Relaxed surfaces of V17S32 (R3m)

Miller indices refer to the conventional cell with roughly a = 12.8 Å, c = 17.9 Å. A slab's termination, or an adsorbate's site, needn't be the most stable one. Unless it was free, the lattice is the bulk crystal's, which may come from another functional.

A (0001) slab (64 S and 34 V atoms, net moment 17.9 μB), relaxed in r2SCAN with the first 49 atoms held:
98
Lattice="12.7941 0 0 -6.3971 11.0801 0 0 0 25.4532" pbc="T T F"
V 6.397 1.838 10.41
V 3.208 1.852 10.414
V 9.586 1.852 10.414
V 4.79 4.621 10.41
V 8.004 4.621 10.41
V 6.397 7.376 10.414
V 0 1.848 10.464
V -1.592 4.591 10.464
V 1.592 4.591 10.464
V -3.217 7.406 10.464
V 0 7.387 10.5
V 3.217 7.406 10.464
V -4.797 10.156 10.464
V -1.625 10.163 10.464
V 1.625 10.163 10.464
V 4.797 10.156 10.464
S 1.605 0.926 11.889
S 4.801 0.944 11.9
S 7.993 0.944 11.9
S 11.189 0.926 11.889
S 0 3.658 11.936
S 3.218 3.686 11.9
S 6.397 3.693 11.876
S 9.576 3.686 11.9
S 4.814 6.45 11.9
S 7.98 6.45 11.9
S 6.397 9.227 11.889
S -3.229 9.251 11.936
S 3.229 9.251 11.936
S -1.605 6.46 11.953
S 1.605 6.46 11.953
S 0 9.24 11.953
V 0 7.387 13.5
S 0 0 15.156
S 3.21 0.015 15.172
S 9.584 0.015 15.172
S 1.618 2.773 15.172
S 4.81 2.777 15.242
S 7.984 2.777 15.242
S 11.177 2.773 15.172
S 6.397 5.526 15.242
S -3.18 5.551 15.212
S 0 5.573 15.173
S 3.18 5.551 15.212
S -1.571 8.294 15.173
S 1.571 8.294 15.173
S 4.805 8.293 15.172
S 7.989 8.293 15.172
S 0 11.059 15.212
V 0 0 8.041
S 1.703 0.983 8.924
S 11.091 0.983 8.924
S 6.397 3.693 8.937
S 6.397 9.113 8.924
S 4.813 0.905 8.953
S 7.981 0.905 8.953
S 0 3.701 8.987
S 3.19 3.716 8.953
S 9.604 3.716 8.953
S -1.588 6.47 9.021
S 1.588 6.47 9.021
S 4.774 6.459 8.953
S 8.02 6.459 8.953
S -3.192 9.23 8.987
S 0 9.221 9.021
S 3.192 9.23 8.987
V 1.602 0.925 16.631
V 11.193 0.925 16.631
V 0 3.678 16.631
V -3.212 9.241 16.631
V 3.212 9.241 16.631
V 6.397 9.231 16.631
V 4.792 0.917 16.687
V 8.002 0.917 16.687
V 3.19 3.692 16.687
V 6.397 3.693 16.73
V 9.604 3.692 16.687
V -1.606 6.459 16.679
V 1.606 6.459 16.679
V 4.795 6.471 16.687
V 7.999 6.471 16.687
V 0 9.241 16.679
S 0 0 18.101
S -1.584 2.752 18.125
S 1.584 2.752 18.125
S 0 5.532 18.104
S -4.806 8.332 18.125
S -1.606 8.314 18.104
S 1.606 8.314 18.104
S 4.806 8.332 18.125
S -3.221 11.076 18.125
S 3.221 11.076 18.125
S 4.784 2.762 18.181
S 8.01 2.762 18.181
S -3.18 5.551 18.156
S 3.18 5.551 18.156
S 6.397 5.556 18.181
S 0 11.059 18.156

A (01-12) slab (64 S and 34 V atoms, net moment 19.9 μB), relaxed in r2SCAN with the first 36 atoms held:
98
Lattice="9.6565 0 0 0 12.7941 0 0 0 27.6129" pbc="T T F"
S 0.721 0 11.302
S 0.712 3.179 11.325
S 0.712 9.615 11.325
V 3.085 0 11.375
V 3.071 3.189 11.37
S 0.71 6.397 11.371
V 3.042 6.397 11.411
V 3.071 9.605 11.37
S 6.817 6.397 12.613
S 6.808 0 12.696
S 6.808 3.217 12.658
S 6.808 9.577 12.658
S 2.809 1.596 13.091
S 2.829 4.792 13.094
S 2.829 8.002 13.094
S 2.809 11.198 13.091
V 5.158 1.625 13.191
V 5.163 4.797 13.196
V 5.163 7.998 13.196
V 5.158 11.169 13.191
S 8.959 4.779 14.417
S 8.959 8.015 14.417
S 8.911 1.587 14.467
S 8.911 11.207 14.467
S 4.904 0 14.925
S 4.907 3.229 14.905
S 4.955 6.397 14.885
V 7.321 6.397 14.948
S 4.907 9.565 14.905
V 7.258 0 15.007
V 7.267 3.217 14.967
V 7.267 9.578 14.967
S 1.414 0 16.247
S 1.412 3.187 16.193
S 1.434 6.397 16.19
S 1.412 9.607 16.193
S 6.963 0 6.526
S 7.175 4.398 6.608
S 7.175 8.397 6.608
S 0.424 1.643 7.183
S 0.424 11.151 7.183
S 0.52 4.874 7.349
S 0.52 7.92 7.349
V 8.533 0 7.803
V 8.386 6.397 7.8
V 8.541 3.329 7.858
V 8.541 9.466 7.858
S 5.877 6.397 8.022
S 2.597 0 9.042
S 2.596 3.201 9.058
S 2.63 6.397 9.12
S 2.596 9.593 9.058
S 8.176 1.61 9.469
S 8.176 11.184 9.469
V 0.945 1.608 9.575
S 8.219 4.827 9.617
S 8.219 7.968 9.617
V 0.945 11.186 9.575
V 0.972 4.827 9.661
V 0.972 7.967 9.661
V 6.455 6.397 10.068
S 4.735 1.593 10.859
S 4.747 4.836 10.871
S 4.747 7.958 10.871
S 4.735 11.201 10.859
S 7.064 1.596 16.736
S 7.088 4.813 16.689
V 9.447 4.789 16.742
S 7.088 7.981 16.689
V 9.447 8.005 16.742
S 7.064 11.198 16.736
V 9.458 1.585 16.815
V 9.458 11.209 16.815
V 5.349 0 17.402
S 3.617 1.66 17.719
S 3.617 11.134 17.719
S 3.626 4.786 17.881
S 3.626 8.008 17.881
V 1.928 0 18.473
S 9.236 0 18.534
V 1.929 3.175 18.489
S 9.235 3.204 18.504
V 1.921 6.397 18.49
S 9.224 6.397 18.474
V 1.929 9.619 18.489
S 9.235 9.59 18.504
S 5.712 0 19.849
V 4.072 1.557 19.895
V 4.072 11.237 19.895
V 3.974 4.778 20.07
V 3.974 8.016 20.07
S 1.873 1.565 20.268
S 1.756 4.797 20.306
S 1.756 7.997 20.306
S 1.873 11.229 20.268
S 5.422 6.397 20.469
S 4.876 3.104 21.216
S 4.876 9.691 21.216

A (0001) slab (64 S and 34 V atoms, net moment 20 μB), relaxed in r2SCAN with the first 49 atoms held:
98
Lattice="12.7941 0 0 -6.3971 11.0801 0 0 0 25.3428" pbc="T T F"
S 6.397 1.84 10.233
S -1.596 4.638 10.243
S 1.596 4.638 10.243
S 4.792 4.62 10.233
S 8.002 4.62 10.233
S -3.179 7.379 10.243
S 0 7.387 10.22
S 3.179 7.379 10.243
S -1.583 10.143 10.243
S 1.583 10.143 10.243
S 0 1.853 10.297
S 3.229 1.864 10.279
S 9.565 1.864 10.279
S 6.397 7.352 10.279
S -4.792 10.153 10.297
S 4.792 10.153 10.297
V 0 0 11.843
S 1.571 0.907 13.516
S 4.805 0.906 13.516
S 7.989 0.906 13.516
S 11.223 0.907 13.516
S 3.187 3.708 13.516
S 6.397 3.693 13.5
S 9.607 3.708 13.516
S 4.779 6.466 13.516
S 8.015 6.466 13.516
S 6.397 9.266 13.516
S 0 3.672 13.556
S -1.587 6.47 13.585
S 1.587 6.47 13.585
S -3.217 9.244 13.556
S 0 9.22 13.585
S 3.217 9.244 13.556
V 0 1.848 15.027
V 6.397 1.838 14.973
V 3.208 1.852 14.977
V 9.586 1.852 14.977
V -1.592 4.591 15.027
V 1.592 4.591 15.027
V 4.79 4.621 14.973
V 8.004 4.621 14.973
V -3.217 7.406 15.027
V 3.217 7.406 15.027
V 6.397 7.376 14.977
V -4.797 10.156 15.027
V -1.625 10.163 15.027
V 1.625 10.163 15.027
V 4.797 10.156 15.027
V 0 7.387 15.063
S 3.204 1.85 7.318
S 9.59 1.85 7.318
S 6.397 1.851 7.288
S -1.605 4.596 7.292
S 1.605 4.596 7.292
S 4.802 4.614 7.288
S 7.992 4.614 7.288
S -3.219 7.392 7.292
S 0 7.387 7.274
S 3.219 7.392 7.292
S 6.397 7.38 7.318
S -1.614 10.172 7.292
S 1.614 10.172 7.292
S 0 1.829 7.365
S -4.813 10.165 7.365
S 4.813 10.165 7.365
V 0 5.534 8.75
V -1.605 8.313 8.75
V 1.605 8.313 8.75
V 0 0 8.85
V 3.211 0.024 8.804
V 9.583 0.024 8.804
V 1.626 2.769 8.804
V 4.803 2.773 8.774
V 7.991 2.773 8.774
V 11.168 2.769 8.804
V -3.196 5.542 8.759
V 3.196 5.542 8.759
V 6.397 5.533 8.774
V 4.812 8.287 8.804
V 7.982 8.287 8.804
V 0 11.077 8.759
S 6.397 3.693 16.444
S 1.607 0.928 16.455
S 4.796 0.948 16.461
S 7.998 0.948 16.461
S 11.187 0.928 16.455
S 0 3.668 16.506
S 3.219 3.68 16.461
S 9.575 3.68 16.461
S -1.629 6.446 16.543
S 1.629 6.446 16.543
S 4.82 6.453 16.461
S 7.975 6.453 16.461
S -3.221 9.246 16.506
S 3.221 9.246 16.506
S 6.397 9.225 16.455
S 0 9.268 16.543
V 0 7.387 17.919

A (01-12) slab (64 S and 34 V atoms, net moment 18.2 μB), relaxed in r2SCAN with the first 37 atoms held:
98
Lattice="9.6565 0 0 0 12.7941 0 0 0 27.6305" pbc="T T F"
S 7.073 4.814 11.348
S 7.073 7.98 11.348
S 7.031 1.605 11.383
V 9.42 1.592 11.446
V 9.432 4.79 11.386
V 9.432 8.004 11.386
S 7.031 11.189 11.383
V 9.42 11.203 11.446
V 5.326 0 11.969
S 3.555 1.571 12.664
S 3.556 4.805 12.664
S 3.556 7.989 12.664
S 3.555 11.223 12.664
S 9.188 3.218 13.129
S 9.197 6.397 13.106
S 9.188 9.576 13.129
V 1.861 0 13.214
S 9.185 0 13.174
V 1.891 3.208 13.173
V 1.904 6.397 13.178
V 1.891 9.586 13.173
S 5.636 0 14.417
S 5.627 3.18 14.461
S 5.627 6.397 14.499
S 5.627 9.614 14.461
S 1.648 1.605 14.898
S 1.628 4.801 14.894
S 1.628 7.993 14.894
S 1.648 11.189 14.898
V 3.982 1.601 14.999
V 3.977 4.772 14.995
V 3.977 8.022 14.995
V 3.982 11.194 14.999
S 7.778 1.618 16.22
S 7.778 11.177 16.22
S 7.73 4.81 16.27
S 7.73 7.984 16.27
S 3.507 5.662 6.591
S 3.497 7.747 6.608
S 3.61 11.264 6.66
S 3.83 2.802 6.791
S 6.726 0.046 7.323
S 6.905 3.262 7.331
S 6.774 6.36 7.271
S 6.756 9.557 7.253
V 5.133 4.705 7.863
V 5.211 7.916 7.942
V 5.191 11.125 7.921
V 5.28 1.812 7.98
S 8.932 1.582 9.139
S 8.98 4.797 9.083
S 8.937 7.995 9.07
S 8.898 11.206 9.125
S 4.851 0.046 9.584
S 4.896 6.358 9.591
V 7.308 6.365 9.62
S 4.841 9.546 9.586
V 7.262 9.57 9.627
V 7.261 0.015 9.667
V 7.312 3.224 9.656
S 4.942 3.274 9.693
S 1.416 3.189 10.861
S 1.434 6.401 10.857
S 1.41 9.607 10.854
S 1.414 12.793 10.913
S 3.797 0.002 16.703
S 3.75 3.169 16.723
S 3.749 6.392 16.747
S 3.746 9.625 16.722
V 6.168 0.002 16.779
V 6.104 3.184 16.799
V 6.099 6.398 16.828
V 6.104 9.607 16.8
S 0.325 3.183 17.724
S 0.299 6.382 17.716
S 0.302 9.601 17.784
S 0.366 12.783 17.933
S 5.958 1.594 18.529
V 8.32 1.632 18.518
V 8.322 4.831 18.512
V 8.335 7.955 18.536
S 5.946 11.202 18.533
V 8.3 11.174 18.511
S 5.911 4.827 18.581
S 5.901 7.97 18.577
V 4.078 6.388 19.099
V 0.856 3.354 19.817
V 0.924 6.269 19.808
V 0.822 9.54 19.939
S 2.454 7.978 20.022
V 0.683 12.743 20.134
S 2.599 4.768 20.178
S 8.137 0.008 20.346
S 8.319 3.262 20.3
S 8.254 9.55 20.311
S 8.41 6.405 20.367
S 1.699 1.675 20.989
S 1.647 11.122 21.255

A (21-34) slab (128 S and 68 V atoms, net moment 32.1 μB), relaxed in r2SCAN with the first 73 atoms held:
196
Lattice="9.6565 0 0 -2.3618 29.2999 0 0 0 26.7445" pbc="T T F"
S 1.412 4.769 11.172
S 5.627 12.083 11.215
S 0.231 19.399 11.183
S 4.446 26.766 11.197
S 4.955 1.328 11.593
V 7.321 1.359 11.649
S -0.471 8.679 11.641
S 3.723 15.998 11.629
S -1.641 23.296 11.581
V 0.723 23.332 11.644
V 1.861 8.699 11.675
V 6.077 16.037 11.7
S 3.555 7.059 11.96
S 7.73 14.388 12.001
S 2.375 21.69 11.971
S 6.597 28.987 11.972
V -0.225 3.625 12.413
S 7.073 3.585 12.391
S 1.648 10.92 12.364
S 5.85 18.272 12.41
S 0.447 25.561 12.365
V 2.796 25.635 12.439
V 3.982 10.966 12.455
V -1.418 18.291 12.473
S 1.434 1.964 12.733
S 5.636 9.285 12.726
S 0.233 16.641 12.783
S 4.446 23.975 12.798
S -1.65 20.531 13.149
S -0.469 5.847 13.169
V 1.891 5.878 13.202
S 3.726 13.168 13.184
V 6.086 13.209 13.232
V 0.71 20.544 13.193
S 2.545 27.871 13.154
V 4.905 27.89 13.214
S 3.556 4.235 13.536
S 7.778 11.576 13.513
S 2.374 18.866 13.546
S 6.549 26.224 13.571
V 4.145 17.155 13.704
S 7.073 0.821 13.933
S 1.648 8.118 13.928
S 0.447 22.773 13.92
V 9.432 0.819 13.978
V 3.982 8.171 14.014
S 5.85 15.468 13.974
V 8.239 15.511 14.023
V 2.796 22.797 14.022
S 5.627 6.529 14.314
S 0.231 13.832 14.288
S 4.446 21.147 14.332
S -0.949 28.462 14.299
S 9.197 3.059 14.697
S 3.774 10.391 14.709
S 2.542 25.061 14.745
V 1.904 3.095 14.761
V 6.141 10.422 14.765
S 8.004 17.743 14.757
V 0.68 17.762 14.792
V 4.896 25.101 14.816
S 3.556 1.454 15.087
S 7.778 8.75 15.089
S 2.374 16.122 15.077
S 6.549 23.451 15.118
S 1.628 5.324 15.481
S 5.892 12.648 15.507
V 8.251 12.688 15.529
S 0.468 19.984 15.48
S 4.669 27.335 15.527
V 3.977 5.399 15.555
V 2.801 20.03 15.571
V 7.058 27.354 15.589
S 8 11.111 6.869
S 3.491 4.06 6.984
S 4.662 21.099 7.028
S 4.875 0.624 7.099
S 5.538 27.249 7.144
S 0.374 13.92 7.179
S -1.818 22.571 7.237
S 3.611 15.225 7.319
S 2.697 17.875 7.255
S 8.864 7.991 7.385
S -1.003 28.68 7.471
V -0.109 11.888 7.909
S -0.201 25.213 7.932
S 6.771 3.193 7.973
S 1.435 10.31 7.997
S 5.756 17.656 8.047
V 4.157 19.153 7.962
V 3.892 28.382 7.952
V 5.082 4.67 8.082
V -1.953 26.706 8.114
S 5.19 6.953 8.163
V 6.345 21.595 8.405
V 2.027 14.36 8.583
V 0.799 29.095 8.577
V 7.378 7.094 8.731
S 2.271 27.183 8.845
S 8.893 5.342 8.92
S 3.575 12.613 8.876
S 7.821 19.875 8.852
S 2.87 1.814 9.133
S 5.931 23.821 9.142
V 3.889 16.621 9.242
V 5.244 1.877 9.268
V -0.284 9.194 9.332
S 1.545 16.372 9.366
V -1.538 23.885 9.351
S 7.013 9.241 9.475
S 0.213 22.255 9.597
S 6.962 0.257 9.655
S 1.399 7.593 9.672
S 5.582 14.946 9.684
V 7.255 4.157 10.132
S -0.503 11.508 10.052
V 1.916 11.477 10.079
V 6.108 18.833 10.108
S 3.709 18.891 10.104
V 0.563 26.11 10.079
S 4.824 4.075 10.172
S -1.841 26.124 10.279
S 8.952 2.532 10.394
S 3.566 9.787 10.427
S 2.304 24.496 10.381
S 7.74 17.147 10.465
V 5.376 8.059 10.563
S 5.898 21.121 10.683
S 1.642 13.686 10.808
S 0.443 28.379 10.763
S 7.043 6.405 10.946
V -0.233 6.454 10.926
V 3.982 13.722 10.925
V -1.397 21.058 10.86
V 2.821 28.406 10.871
S -0.955 25.649 15.685
S 5.688 3.776 15.835
S 0.267 11.034 15.883
S 4.479 18.336 15.863
V 1.963 0.273 16.311
S 9.26 0.288 16.306
S 3.742 7.632 16.279
V 6.115 7.654 16.336
V 0.728 14.912 16.339
S 8.025 14.908 16.29
S 2.572 22.238 16.314
S 1.31 27.852 16.291
V 4.933 22.262 16.368
S 7.79 5.93 16.643
S 6.638 20.545 16.58
S 2.402 13.191 16.706
S 5.916 0.924 17.031
S 5.862 9.881 17.039
S 0.463 17.168 17.03
S -0.961 22.84 16.962
V 2.886 26.239 16.999
S 1.708 2.499 17.075
V 4.078 2.592 17.082
V 8.216 9.895 17.085
V 2.812 17.227 17.13
S 4.699 24.548 17.12
V 7.125 24.592 17.058
S 0.198 8.237 17.266
S 4.446 15.554 17.29
V -0.287 26.694 17.593
V 6.116 4.874 17.837
S 8.032 12.135 17.845
V 4.991 19.517 17.843
S 3.782 4.79 17.873
V 0.702 12.146 17.882
S 2.654 19.454 17.865
S 7.047 26.768 17.877
V 1.989 28.944 18.257
V 7.176 21.824 18.416
V 8.157 7.199 18.54
S 1.068 25.111 18.529
V 2.762 14.524 18.568
S -0.359 28.806 18.595
S 5.854 7.028 18.666
S 0.465 14.312 18.691
S 4.86 21.654 18.708
V 6.165 2.025 18.917
V -0.423 23.424 19.013
S 3.274 27.492 19.104
S 7.849 9.402 19.344
S 7.072 24.003 19.325
S 4.019 1.724 19.403
V 0.347 8.892 19.369
S 1.548 10.813 19.45
V 4.63 16.244 19.396
S 2.45 16.727 19.385
S 5.859 18.147 19.373
S 7.263 3.871 19.465
S -0.72 21.351 19.77
S 0.044 6.878 20.2
S 4.299 14.196 20.218

A (10-14) slab (96 S and 51 V atoms, net moment 17 μB), relaxed in r2SCAN with the first 71 atoms held:
147
Lattice="12.7941 0 0 0 16.0293 0 0 0 29.1182" pbc="T T F"
S 1.618 13.328 11.579
S 11.177 13.328 11.579
S 4.81 13.351 11.645
S 7.984 13.351 11.645
V 0 8.426 11.828
S 4.792 3.544 12.137
S 8.002 3.544 12.137
S 1.596 3.531 12.153
S 11.198 3.531 12.153
V 1.607 15.594 12.206
V 4.805 15.642 12.245
V 7.989 15.642 12.245
V 11.188 15.594 12.206
S 0 10.747 12.666
S 3.18 10.783 12.694
S 6.397 10.817 12.712
S 9.614 10.783 12.694
S 0 0.988 13.198
S 3.179 1.005 13.217
S 6.397 1.044 13.24
S 9.615 1.005 13.217
V 3.181 13.048 13.337
V 9.614 13.048 13.337
V 0 13.056 13.28
V 6.397 13.08 13.362
S 1.571 8.239 13.722
S 4.805 8.24 13.721
S 7.989 8.24 13.721
S 11.223 8.239 13.722
S 1.583 14.486 14.289
S 4.792 14.498 14.343
S 8.002 14.498 14.343
S 11.212 14.486 14.289
V 1.601 10.513 14.404
V 4.772 10.507 14.406
V 8.022 10.507 14.406
V 11.194 10.513 14.404
S 0 5.707 14.831
S 3.187 5.658 14.808
S 6.397 5.665 14.788
S 9.607 5.658 14.808
V 3.208 7.935 15.435
V 6.397 7.946 15.426
V 9.586 7.935 15.435
S 0 11.922 15.357
S 3.168 11.919 15.41
S 6.397 11.935 15.421
S 9.626 11.919 15.41
V 0 7.958 15.48
S 1.587 3.139 15.944
S 4.779 3.116 15.879
S 8.015 3.116 15.879
S 11.207 3.139 15.944
V 6.397 14.244 16.127
S 1.605 9.361 16.436
S 11.189 9.361 16.436
V 1.592 5.43 16.544
V 4.79 5.382 16.506
V 8.004 5.382 16.506
V 11.203 5.43 16.544
S 4.801 9.348 16.452
S 7.993 9.348 16.452
S 6.397 0.535 16.965
S 0 0.605 17.011
S 3.217 0.571 16.993
S 9.577 0.571 16.993
S 3.218 6.822 17.516
S 6.397 6.806 17.498
S 9.576 6.822 17.516
S 0 6.861 17.539
V 6.397 2.844 17.579
S 1.573 7.562 7.443
S 11.221 7.562 7.443
S 4.741 7.876 7.534
S 8.053 7.876 7.534
S 6.397 4.916 8.348
S 3.218 4.941 8.382
S 9.576 4.941 8.382
S 0 5.03 8.445
V 6.397 7.096 9.042
V 3.057 7.155 9.025
V 9.737 7.155 9.025
V 0 7.291 9.129
S 1.601 2.421 9.422
S 4.799 2.426 9.434
S 7.996 2.426 9.434
S 11.193 2.421 9.422
S 4.74 8.78 9.374
S 8.054 8.78 9.374
V 1.634 4.697 10.114
V 4.828 4.716 10.087
V 7.966 4.716 10.087
V 11.161 4.697 10.114
S 1.604 8.666 10.218
S 11.19 8.666 10.218
S 0 15.875 10.488
S 3.219 15.884 10.502
S 6.397 15.906 10.522
S 9.575 15.884 10.502
V 0 2.126 11.125
V 3.196 2.129 11.138
V 6.397 2.149 11.146
V 9.599 2.129 11.138
S 3.233 6.108 11.111
S 6.397 6.115 11.111
S 9.561 6.108 11.111
S 0 6.104 11.163
V 0 2.842 17.627
V 3.226 2.819 17.637
V 9.568 2.819 17.637
S 1.599 14.064 18.032
S 4.833 14.065 18.047
S 7.961 14.065 18.047
S 11.195 14.064 18.032
S 1.625 4.293 18.647
S 4.82 4.266 18.589
S 7.974 4.266 18.589
S 11.169 4.293 18.647
V 1.634 0.307 18.685
V 4.796 0.322 18.711
V 7.998 0.322 18.711
V 11.16 0.307 18.685
S 0 11.403 19.006
S 3.204 11.376 19.029
S 9.59 11.376 19.029
S 6.397 11.39 19.054
S 3.214 1.713 19.72
S 6.397 1.726 19.672
S 9.58 1.713 19.72
V 0 13.735 19.735
V 3.175 13.702 19.745
V 9.62 13.702 19.745
S 0 1.688 19.762
V 6.397 13.715 19.804
V 0 3.942 20.273
V 4.79 11.432 20.715
V 8.004 11.432 20.715
V 1.594 11.462 20.679
V 11.2 11.462 20.679
S 1.602 15.149 20.729
S 4.782 15.148 20.74
S 8.012 15.148 20.74
S 11.192 15.149 20.729
S 0 12.59 21.917
S 3.192 12.58 21.928
S 9.603 12.58 21.928
S 6.397 12.555 21.956

A (10-14) slab (96 S and 51 V atoms, net moment 18.9 μB), relaxed in r2SCAN with the first 71 atoms held:
147
Lattice="12.7941 0 0 0 16.0293 0 0 0 29.1182" pbc="T T F"
S 1.618 13.328 11.579
S 11.177 13.328 11.579
S 4.81 13.351 11.645
S 7.984 13.351 11.645
V 0 8.426 11.828
S 4.792 3.544 12.137
S 8.002 3.544 12.137
S 1.596 3.531 12.153
S 11.198 3.531 12.153
V 1.607 15.594 12.206
V 4.805 15.642 12.245
V 7.989 15.642 12.245
V 11.188 15.594 12.206
S 0 10.747 12.666
S 3.18 10.783 12.694
S 6.397 10.817 12.712
S 9.614 10.783 12.694
S 0 0.988 13.198
S 3.179 1.005 13.217
S 6.397 1.044 13.24
S 9.615 1.005 13.217
V 3.181 13.048 13.337
V 9.614 13.048 13.337
V 0 13.056 13.28
V 6.397 13.08 13.362
S 1.571 8.239 13.722
S 4.805 8.24 13.721
S 7.989 8.24 13.721
S 11.223 8.239 13.722
S 1.583 14.486 14.289
S 4.792 14.498 14.343
S 8.002 14.498 14.343
S 11.212 14.486 14.289
V 1.601 10.513 14.404
V 4.772 10.507 14.406
V 8.022 10.507 14.406
V 11.194 10.513 14.404
S 0 5.707 14.831
S 3.187 5.658 14.808
S 6.397 5.665 14.788
S 9.607 5.658 14.808
V 3.208 7.935 15.435
V 6.397 7.946 15.426
V 9.586 7.935 15.435
S 0 11.922 15.357
S 3.168 11.919 15.41
S 6.397 11.935 15.421
S 9.626 11.919 15.41
V 0 7.958 15.48
S 1.587 3.139 15.944
S 4.779 3.116 15.879
S 8.015 3.116 15.879
S 11.207 3.139 15.944
V 6.397 14.244 16.127
S 1.605 9.361 16.436
S 11.189 9.361 16.436
V 1.592 5.43 16.544
V 4.79 5.382 16.506
V 8.004 5.382 16.506
V 11.203 5.43 16.544
S 4.801 9.348 16.452
S 7.993 9.348 16.452
S 6.397 0.535 16.965
S 0 0.605 17.011
S 3.217 0.571 16.993
S 9.577 0.571 16.993
S 3.218 6.822 17.516
S 6.397 6.806 17.498
S 9.576 6.822 17.516
S 0 6.861 17.539
V 6.397 2.844 17.579
S 1.572 7.543 7.431
S 11.222 7.543 7.431
S 4.745 7.904 7.59
S 8.05 7.904 7.59
S 6.397 4.949 8.335
S 0 5.016 8.447
S 3.205 4.958 8.39
S 9.589 4.958 8.39
V 6.397 7.104 9.081
V 3.064 7.174 9.068
V 9.731 7.174 9.068
V 0 7.292 9.074
S 1.603 2.421 9.42
S 4.804 2.435 9.428
S 7.99 2.435 9.428
S 11.191 2.421 9.42
S 4.75 8.773 9.466
S 8.044 8.773 9.466
V 1.63 4.694 10.118
V 4.813 4.733 10.084
V 7.981 4.733 10.084
V 11.164 4.694 10.118
S 1.6 8.683 10.208
S 11.195 8.683 10.208
S 0 15.875 10.488
S 3.22 15.884 10.501
S 6.397 15.908 10.522
S 9.574 15.884 10.501
V 0 2.126 11.125
V 3.198 2.128 11.136
V 9.597 2.128 11.136
V 6.397 2.152 11.143
S 0 6.116 11.14
S 3.218 6.094 11.134
S 6.397 6.127 11.139
S 9.576 6.094 11.134
V 0 2.842 17.627
V 3.226 2.821 17.637
V 9.568 2.821 17.637
S 1.599 14.063 18.03
S 4.832 14.064 18.045
S 7.962 14.064 18.045
S 11.195 14.063 18.03
S 1.625 4.294 18.648
S 4.82 4.267 18.59
S 7.974 4.267 18.59
S 11.169 4.294 18.648
V 1.635 0.304 18.685
V 4.794 0.319 18.711
V 8 0.319 18.711
V 11.159 0.304 18.685
S 0 11.405 19.004
S 3.204 11.376 19.027
S 9.59 11.376 19.027
S 6.397 11.391 19.052
S 3.214 1.71 19.72
S 6.397 1.724 19.67
S 9.58 1.71 19.72
V 0 13.736 19.732
V 3.174 13.702 19.743
V 9.62 13.702 19.743
S 0 1.687 19.759
V 6.397 13.716 19.802
V 0 3.941 20.273
V 4.79 11.434 20.712
V 8.004 11.434 20.712
V 1.594 11.464 20.676
V 11.2 11.464 20.676
S 1.602 15.147 20.729
S 4.782 15.147 20.739
S 8.012 15.147 20.739
S 11.192 15.147 20.729
S 0 12.59 21.914
S 3.192 12.579 21.926
S 9.602 12.579 21.926
S 6.397 12.555 21.953
